Relaxed structures: amorphous C35Si25B20N20 at 2.934 g/cm³

A learned potential made each cell by melting and quenching, and DFT then relaxed it at 0 K.

A cell of the glass, at a fixed density (20 B, 35 C, 20 N and 25 Si atoms), relaxed in r2SCAN+rVV10:
100
Lattice="9.7125 0 0 0 9.7125 0 0 0 9.7125" pbc="T T T"
C 4.874 3.823 0.221
N 2.99 8.925 0.229
C 2.068 4.926 0.334
B 1.066 6.197 0.299
C 9.606 8.818 0.324
Si 7.79 6.005 0.392
B 6.382 3.427 0.625
Si 3.829 5.171 0.773
N 4.355 6.759 0.782
Si 6.771 1.495 0.906
B 1.463 2.718 0.972
C 7.591 4.342 1.107
N 8.544 1.638 1.179
B 6.585 8.658 1.193
B 9.102 7.637 1.35
Si 0.07 0.527 1.531
C 1.561 4.165 1.558
C 7.543 7.453 1.57
Si 3.309 7.842 1.644
N 1.515 1.464 1.707
B 4.574 3.325 1.665
C 0.434 6.531 1.779
C 5.313 0.89 1.932
C 5.445 9.234 2.137
B 0.398 4.967 2.221
C 4.476 1.972 2.529
N 3.967 4.636 2.459
B 1.664 7.168 2.705
Si 7.692 3.836 2.866
Si 2.602 1.817 2.974
B 2.419 4.546 3.048
C 4.577 8.41 3.007
N 9.441 0.04 3.118
B 4.971 5.525 3.181
Si 7.098 6.779 3.267
C 9.347 4.244 3.429
N 6.537 5.039 3.522
C 5.248 7.129 3.511
N 7.198 2.277 3.623
Si 1.125 8.914 3.713
C 1.921 6.033 3.918
C 2.018 3.257 3.954
Si 8.455 1.087 4.133
Si 5.505 2.188 4.135
B 0.428 3.15 4.14
N 2.394 0.525 4.196
N 8.498 6.887 4.361
Si 0.092 5.642 4.542
Si 3.941 9.386 4.464
C 4.583 6.216 4.579
N 5.154 0.737 4.969
B 3.057 6.216 4.99
Si 5.788 4.971 5.142
N 7.74 9.551 5.061
C 9.602 2.038 5.19
N 5.071 3.449 5.228
C 2.312 3.223 5.447
Si 8.753 8.234 5.393
N 0.706 8.632 5.367
Si 1.618 1.546 5.683
N 3.478 8.464 5.83
Si 6.405 0.234 6.04
C 0.281 5.077 6.348
B 1.639 4.242 6.419
Si 3.82 3.249 6.451
N 5.938 8.385 6.643
Si 1.917 8.762 6.558
C 6.593 5.393 6.657
B 4.556 7.994 6.684
Si 8.64 2.331 6.871
C 6.826 1.751 7.002
N 8.537 7.698 7.022
Si 2.9 6.158 7.081
C 9.145 4.103 7.208
Si 6.967 7.082 7.15
C 2.131 0.709 7.365
C 4.417 1.824 7.528
Si 0.056 6.569 7.477
C 2.687 4.421 7.61
N 1.595 7.451 7.632
N 4.224 7.053 7.7
C 5.803 2.287 7.75
C 3.604 0.818 7.94
C 6.256 5.002 7.927
B 1.105 1.492 8.297
C 9.259 1.21 8.364
C 8.897 4.522 8.506
B 5.803 3.652 8.625
N 6.55 6.259 8.785
C 2.12 3.971 8.898
C 9.343 5.834 9.055
Si 5.138 7.268 9.129
B 8.555 9.615 9.105
C 1.574 2.726 9.153
B 4.038 9.583 9.164
C 5.592 9.052 9.328
Si 1.516 8.048 9.434
B 8.735 2.151 9.527
B 8.056 3.664 9.483
C 6.932 9.641 9.585

A cell of the glass, at a fixed density (20 B, 35 C, 20 N and 25 Si atoms), relaxed in r2SCAN+rVV10:
100
Lattice="9.7125 0 0 0 9.7125 0 0 0 9.7125" pbc="T T T"
Si 2.744 7.368 0.033
Si 2.449 0.583 0.092
B 4.057 3.028 0.267
C 5.545 3.38 0.385
C 8.481 5.896 0.371
Si 9.05 7.75 0.446
C 0.27 3.343 0.545
B 0.365 5.815 0.494
N 3.473 8.878 0.486
Si 2.792 4.457 0.731
N 3.573 6.047 0.743
Si 5.265 6.233 0.656
C 1.074 7.221 0.848
Si 6.19 1.717 0.887
B 8.488 3.352 1.039
C 6.106 4.631 1.079
C 6.897 8.212 1.132
C 7.706 4.727 1.216
N 7.832 2.034 1.388
C 8.11 8.647 1.729
B 1.669 1.03 1.875
C 5.837 7.616 1.861
Si 4.462 8.88 1.86
B 1.105 2.875 1.988
N 5.461 0.605 2.158
Si 8.418 0.697 2.322
C 2.378 3.875 2.4
Si 1.586 7.535 2.636
C 0.434 0.325 2.7
Si 5.956 4.519 2.939
C 7.839 4.541 2.909
B 8.653 8.082 3.095
N 3.302 8.176 3.134
B 6.289 7.051 3.22
C 2.68 1.191 3.28
B 1.088 1.586 3.346
C 0.353 8.647 3.427
Si 3.465 2.847 3.545
C 0.281 2.916 3.459
B 1.733 4.717 3.51
B 5.997 0.426 3.55
N 1.972 6.153 3.595
N 5.225 3.181 3.737
B 8.518 3.286 3.701
C 5.279 6.053 3.719
N 7.435 0.571 3.803
B 8.45 5.577 3.889
C 7.749 7.119 3.925
Si 3.567 6.571 4.044
Si 3.307 9.55 4.307
C 0.795 3.978 4.565
N 5.075 9.613 4.613
C 9.456 5.065 4.957
C 7.963 2.876 5.133
C 2.877 2.949 5.299
Si 6.146 3.146 5.269
Si 0.62 8.739 5.265
Si 8.129 1.102 5.354
C 7.846 7.375 5.371
Si 5.564 6.053 5.517
N 2.365 8.862 5.646
C 1.579 3.272 5.698
N 3.832 6.235 5.737
N 0.003 0.505 5.797
B 8.292 4.293 5.967
C 6.665 4.768 6.014
B 0.267 6.054 5.967
C 9.123 7.417 6.116
C 6.605 7.448 6.215
Si 5.746 9.194 6.193
C 3.767 2.537 6.339
N 7.081 0.456 6.55
C 5.102 2.582 6.595
N 1.236 5.664 7.004
C 1.226 2.789 7.162
Si 2.979 5.859 7.183
Si 0.641 1.033 7.3
Si 2.92 8.86 7.303
N 4.527 9.518 7.391
C 8.672 4.426 7.649
B 7.005 4.769 7.592
B 8.505 7.413 7.618
B 6.746 6.599 7.654
Si 2.909 2.903 7.869
N 3.731 4.515 7.981
Si 5.44 3.731 8.148
B 0.508 5.022 8.052
N 2.962 7.32 8.064
N 1.723 0.026 8.217
Si 7.596 0.468 8.191
N 8.955 1.439 8.246
B 8.213 5.806 8.443
B 4.831 0.802 8.458
Si 9.547 3.002 8.485
C 8.119 8.481 8.666
C 6.015 7.091 8.908
N 6.16 0.873 9.077
C 3.692 1.759 9.132
C 6.875 8.028 9.419
C 1.058 4.618 9.608

A cell of the glass, at a fixed density (20 B, 35 C, 20 N and 25 Si atoms), relaxed in r2SCAN+rVV10:
100
Lattice="9.7125 0 0 0 9.7125 0 0 0 9.7125" pbc="T T T"
N 3.915 0.134 0.005
Si 6.146 4.638 0.017
Si 6.224 1.806 0.506
Si 3.154 5.708 0.524
Si 5.445 8.447 0.548
C 7.356 3.225 0.552
N 3.524 7.47 0.695
B 3.608 3.022 0.774
B 0.389 8.387 0.902
C 4.536 4.658 1.03
Si 0.748 3.256 1.227
N 6.059 0.242 1.283
C 9.507 6.954 1.27
C 9.262 0.004 1.536
B 4.476 0.662 1.519
C 4.74 2.212 1.472
Si 7.7 6.582 1.644
C 2.358 2.732 1.868
N 2.155 5.384 1.922
N 6.396 7.712 1.95
C 0.985 9.461 1.944
Si 7.812 3.613 2.275
Si 3.235 7.866 2.445
N 9.299 2.809 2.538
Si 2.131 1 2.585
B 5.336 3.114 2.578
C 4.623 4.526 2.585
Si 0.864 6.238 2.625
Si 6.755 9.261 2.695
C 3.661 9.65 2.689
N 7.86 5.265 2.794
C 8.486 9.636 2.823
Si 2.853 4.146 2.92
B 0.823 8.574 3.202
N 6.611 2.884 3.254
N 1.784 7.547 3.291
C 4.829 5.647 3.581
C 4.307 6.93 3.645
Si 9.267 1.477 3.721
C 9.074 8.622 3.789
N 0.33 5.367 4.042
N 6.068 0.106 4.149
N 1.235 1.275 4.121
B 8.651 5.228 4.102
Si 4.403 9.552 4.345
N 2.502 4.227 4.71
C 5.51 5.233 4.721
Si 6.524 3.687 4.776
C 4.371 7.765 4.912
C 8.595 8.027 4.971
N 8.433 1.4 5.255
B 1.278 5.17 5.316
N 3.619 0.936 5.447
C 8 4.64 5.424
Si 6.769 0.885 5.486
Si 1.879 0.74 5.643
B 4.144 2.271 5.589
C 2.945 3.363 5.607
C 5.69 2.425 5.782
C 5.722 6.023 5.839
N 1.713 6.473 5.821
B 7.268 7.739 5.846
C 5.574 7.507 5.915
N 1.561 8.846 5.975
Si 0.367 7.552 6.081
Si 2.841 7.678 6.057
B 8.917 4.013 6.528
C 7.252 5.515 6.452
B 1.642 3.181 6.567
C 0.717 4.376 6.679
Si 9.079 1.495 6.9
C 1.225 1.746 7.021
B 5.92 5.153 7.106
C 7.736 6.82 7.115
B 5.018 7.906 7.415
Si 6.236 2.847 7.482
C 8.138 3.012 7.458
N 3.608 8.02 7.603
Si 6.771 0 7.794
C 9.13 7.032 7.763
C 8.597 0.105 8.06
C 5.228 4.312 8.122
B 9.495 8.463 8.185
B 1.226 4.81 8.309
B 3.659 3.993 8.423
C 5.77 1.413 8.491
B 1.691 2.076 8.493
B 7.052 7.011 8.514
C 6.036 8.153 8.579
N 2.644 5.109 8.655
C 3.199 2.52 8.817
B 4.246 1.316 8.859
Si 8.766 3.329 9.085
Si 2.838 8.59 9.126
C 1.012 8.803 9.116
N 0.503 2.147 9.487
C 0.206 4.62 9.535
Si 9.594 0.505 9.571
C 7.403 5.991 9.636
B 9.123 6.012 9.582

A cell of the glass, at a fixed density (20 B, 35 C, 20 N and 25 Si atoms), relaxed in r2SCAN+rVV10:
100
Lattice="9.7125 0 0 0 9.7125 0 0 0 9.7125" pbc="T T T"
C 7.213 3.568 0.161
B 1.711 6.843 0.185
C 4.85 1.97 0.261
C 5.236 0.454 0.482
B 0.707 1.972 0.689
B 8.67 6.8 0.705
C 7.293 7.696 0.659
Si 7.648 9.55 0.775
C 0 4.535 1.011
C 0.52 0.406 1.065
Si 2.143 9.225 1.142
N 2.233 7.491 1.307
Si 5.141 5.456 1.497
C 0.093 3.099 1.642
C 7.315 3.436 1.611
C 9.084 5.608 1.654
N 9.015 0.059 1.835
B 5.911 0.254 1.835
N 3.654 4.646 1.783
Si 4.532 2.912 1.894
C 6.075 3.952 2.22
Si 6.424 7.978 2.28
N 3.4 9.31 2.266
C 8.395 3.036 2.356
N 5.038 6.966 2.387
Si 3.44 7.619 2.509
N 3.162 2.168 2.681
N 5.529 1.294 2.856
Si 1.58 2.704 2.974
B 8.692 5.595 3.172
Si 3.889 0.776 3.381
Si 3.27 5.102 3.422
Si 8.769 9.153 3.403
N 7.718 7.674 3.482
B 6.12 4.525 3.64
N 1.893 4.188 3.717
N 2.75 6.747 3.818
C 8.103 3.22 3.881
Si 6.673 1.902 4.043
C 7.628 4.778 4.077
N 0.597 8.724 4.074
N 0.933 1.7 4.22
N 0.095 5.845 4.182
N 7.654 0.462 4.267
C 4.749 4.681 4.427
B 0.874 4.632 4.512
Si 1.214 7.16 4.46
C 3.378 0.001 4.909
Si 1.583 0.247 4.947
Si 9.417 2.532 5.135
Si 7.265 7.204 5.123
B 4.353 3.367 5.203
C 5.537 2.392 5.452
C 7.776 5.445 5.476
N 5.575 7.315 5.493
B 9.421 5.602 5.828
Si 7.589 0.191 5.949
C 0.5 4.163 5.934
Si 5.14 5.665 5.928
Si 4.521 8.727 5.917
C 0.864 6.96 6.31
N 8.268 8.289 6.258
B 2.972 3.017 6.363
C 9.074 1.241 6.473
B 6.35 3.278 6.496
C 6.831 4.791 6.524
B 0.108 8.345 6.455
C 5.865 0.053 6.694
C 0.612 0.232 6.7
B 5.192 1.517 6.808
C 1.539 3.693 6.827
N 3.787 5.584 6.963
C 3.599 1.854 7.238
Si 2.491 6.741 7.248
N 3.466 8.205 7.235
C 6.31 2.349 7.736
Si 2.044 1.029 7.896
C 7.5 4.938 7.866
Si 8.206 1.872 7.993
Si 7.65 7.994 8.028
B 5.937 8.968 7.989
C 8.202 6.194 8.154
B 1.069 3.708 8.4
B 3.614 8.805 8.531
B 8.409 3.756 8.722
Si 3.893 5.198 8.684
C 8.264 0.063 8.779
C 9.372 6.056 8.846
Si 3.508 2.791 8.905
N 2.467 6.165 8.9
C 1.59 2.397 9.139
B 6.613 4.858 9.147
Si 0.265 9.102 9.111
N 2.39 9.424 9.102
B 6.109 2.648 9.208
C 0.063 4.624 9.216
C 5.021 8.96 9.264
C 5.474 5.917 9.459
C 0.258 7.257 9.477
B 5.894 7.522 9.517

A cell of the glass, at a fixed density (20 B, 35 C, 20 N and 25 Si atoms), relaxed in r2SCAN+rVV10:
100
Lattice="9.7125 0 0 0 9.7125 0 0 0 9.7125" pbc="T T T"
C 7.261 2.12 0.075
B 0.646 7.099 0.148
Si 1.704 4.531 0.25
Si 9.578 0.039 0.314
N 9.239 8.013 0.31
C 1.524 2.64 0.443
B 5.454 4.55 0.413
C 4.803 0.04 0.597
C 4.779 3.022 0.954
Si 8.553 4.79 0.97
B 0.08 2.24 1.114
N 6.606 8.023 1.258
Si 3.225 6.7 1.354
B 3.34 9.532 1.414
C 4.895 5.666 1.498
Si 3.071 2.687 1.622
B 5.814 9.18 1.61
N 8.938 3.314 1.763
C 0.159 0.831 1.946
C 2.12 5.29 1.875
Si 7.556 2.218 2.016
N 7.889 5.749 2.245
Si 6.343 6.607 2.212
B 5.307 3.515 2.347
N 3.111 1.123 2.417
N 3.274 8.213 2.377
B 8.499 0.573 2.556
C 2.95 4.234 2.634
C 4.403 4.697 2.703
Si 1.506 0.883 3.107
C 5.591 9.511 3.156
C 6.306 2.789 3.304
B 1.822 5.05 3.467
B 4.396 8.349 3.481
Si 1.712 7.709 3.594
C 8.072 9.35 3.64
Si 4.991 1.409 3.705
Si 8.94 5.71 3.678
N 5.415 7.056 3.667
N 0.028 7.246 3.737
N 0.49 4.614 3.999
C 6.755 9.302 4.087
Si 4.341 5.748 4.171
N 1.496 9.273 4.216
C 2.59 6.231 4.269
B 8.749 8.155 4.306
N 1.206 1.962 4.402
Si 7.125 3.662 4.829
N 7.656 5.31 4.788
C 3.892 8.273 5.011
Si 0.479 3.322 5.077
B 5.385 7.616 5.165
N 4.516 1.374 5.371
C 6.576 8.638 5.393
Si 1.063 0.637 5.455
N 8.536 2.878 5.46
B 2.947 7.128 5.495
C 7.838 7.738 5.522
B 7.12 6.319 5.626
N 5.844 3.755 5.972
B 4.901 4.853 6.09
Si 3.818 9.639 6.111
C 5.593 6.309 6.179
Si 5.363 2.283 6.617
N 2.298 0.534 6.685
N 9.612 0.644 6.706
C 1.467 3.512 6.759
N 6.777 1.364 6.949
Si 8.406 1.859 6.856
Si 2.915 4.756 6.925
C 2.619 6.58 6.907
Si 6.397 9.418 7.101
Si 8.609 7.838 7.168
N 0.591 8.071 7.296
B 1.145 6.752 7.383
Si 2.534 2.114 7.541
Si 4.66 7.155 7.644
C 4.683 9.039 7.62
B 0.998 9.521 7.56
B 0.239 3.942 7.73
C 8.409 6.162 7.945
C 0.039 5.522 7.972
C 4.351 2.481 8.132
N 7.494 8.703 8.173
C 8.792 2.933 8.374
B 3.09 6.498 8.641
C 3.085 4.873 8.807
C 7.313 5.947 8.79
B 4.268 3.874 9.042
C 1.41 0.23 9.082
C 1.766 1.674 9.119
C 7.567 3.404 9.086
B 4.084 9.24 9.054
C 6.947 4.654 9.428
C 8.693 1.644 9.46
Si 5.381 1.666 9.623
C 0.233 5.538 9.594
Si 7.539 7.685 9.565
C 2.215 7.509 9.679
C 2.589 9.045 9.662

A cell of the glass, at a fixed density (20 B, 35 C, 20 N and 25 Si atoms), relaxed in r2SCAN+rVV10:
100
Lattice="9.7125 0 0 0 9.7125 0 0 0 9.7125" pbc="T T T"
Si 0.328 1.095 0.138
B 8.062 2.388 0.132
N 9.494 2.707 0.064
C 8.568 7.25 0.069
C 7.11 4.303 0.176
C 1.52 7.328 0.244
Si 3.291 1.159 0.564
C 2.893 4.214 0.623
Si 5.713 5.383 0.606
B 7.212 7.683 0.598
N 4.64 9.565 0.662
C 0.162 6.933 0.827
N 7.401 1.285 0.861
B 4.347 3.627 0.879
C 2.714 7.542 0.934
C 9.675 5.34 1.111
N 0.063 0.571 1.736
Si 8.049 4.686 1.667
C 2.402 4.73 1.859
C 7.008 8.443 1.956
Si 8.134 0.211 2.058
B 0.919 4.581 2.099
N 2.619 1.397 2.171
Si 5.276 9.03 2.241
N 6.59 5.598 2.262
B 0.291 6.521 2.331
C 2.987 7.255 2.271
C 4.569 3.369 2.503
Si 0.946 1.629 2.791
B 1.955 6.199 2.824
N 4.213 7.699 2.78
C 0.367 3.435 3.056
Si 7.245 7.054 3.115
N 5.249 0.699 3.216
Si 3.924 1.827 3.189
C 8.539 3.852 3.237
Si 5.879 4.293 3.288
Si 3.415 4.587 3.374
C 8.938 6.55 3.481
C 7.235 3.179 3.822
C 8.023 0.337 3.915
Si 6.603 1.401 4.092
N 4.787 5.28 4.197
B 8.804 5.17 4.343
C 2.126 5.568 4.287
Si 4.708 6.986 4.331
B 9.408 7.677 4.349
N 0.694 1.069 4.372
N 6.37 7.347 4.623
Si 0.91 4.288 4.708
C 8.501 8.955 4.694
N 3.323 1.908 4.797
B 2.127 6.928 5.012
B 9.046 1.042 5.069
N 0.878 7.68 5.155
B 7.343 3.644 5.314
Si 1.792 1.551 5.538
C 3.491 7.566 5.477
C 7.872 5.06 5.637
C 6.213 1.527 5.842
B 0.647 8.857 5.943
Si 6.825 6.416 6.037
Si 4.456 1.996 6.072
C 8.603 2.247 6.07
C 8.835 9.288 6.06
C 1.259 3.133 6.263
C 7.156 2.552 6.377
C 1.731 0.032 6.546
C 9.495 3.205 6.473
Si 3.329 8.967 6.634
B 8.986 4.679 6.686
N 4.376 0.499 6.969
B 5.807 0.564 6.993
Si 3.718 6.563 7.01
C 4.112 3.467 7.108
B 5.343 4.381 7.25
N 2.324 5.601 7.172
C 5.414 5.95 7.176
Si 2.422 3.923 7.438
N 7.488 7.321 7.497
B 6.536 3.208 7.691
Si 8.065 9.18 7.735
B 1.211 6.27 7.756
C 9.536 5.527 7.9
N 6.56 0.195 8.176
B 4.973 2.82 8.243
B 6.211 6.813 8.181
C 3.191 7.907 8.153
Si 1.279 9.384 8.22
B 8.552 6.628 8.42
C 1.688 7.594 8.508
N 9.372 0.077 8.646
C 7.265 3.321 8.974
N 2.079 4.025 9.23
Si 0.326 4.321 9.342
N 1.943 0.758 9.36
Si 5.948 1.006 9.641
C 5.848 7.136 9.619
Si 4.186 7.995 9.632
C 4.625 2.298 9.66
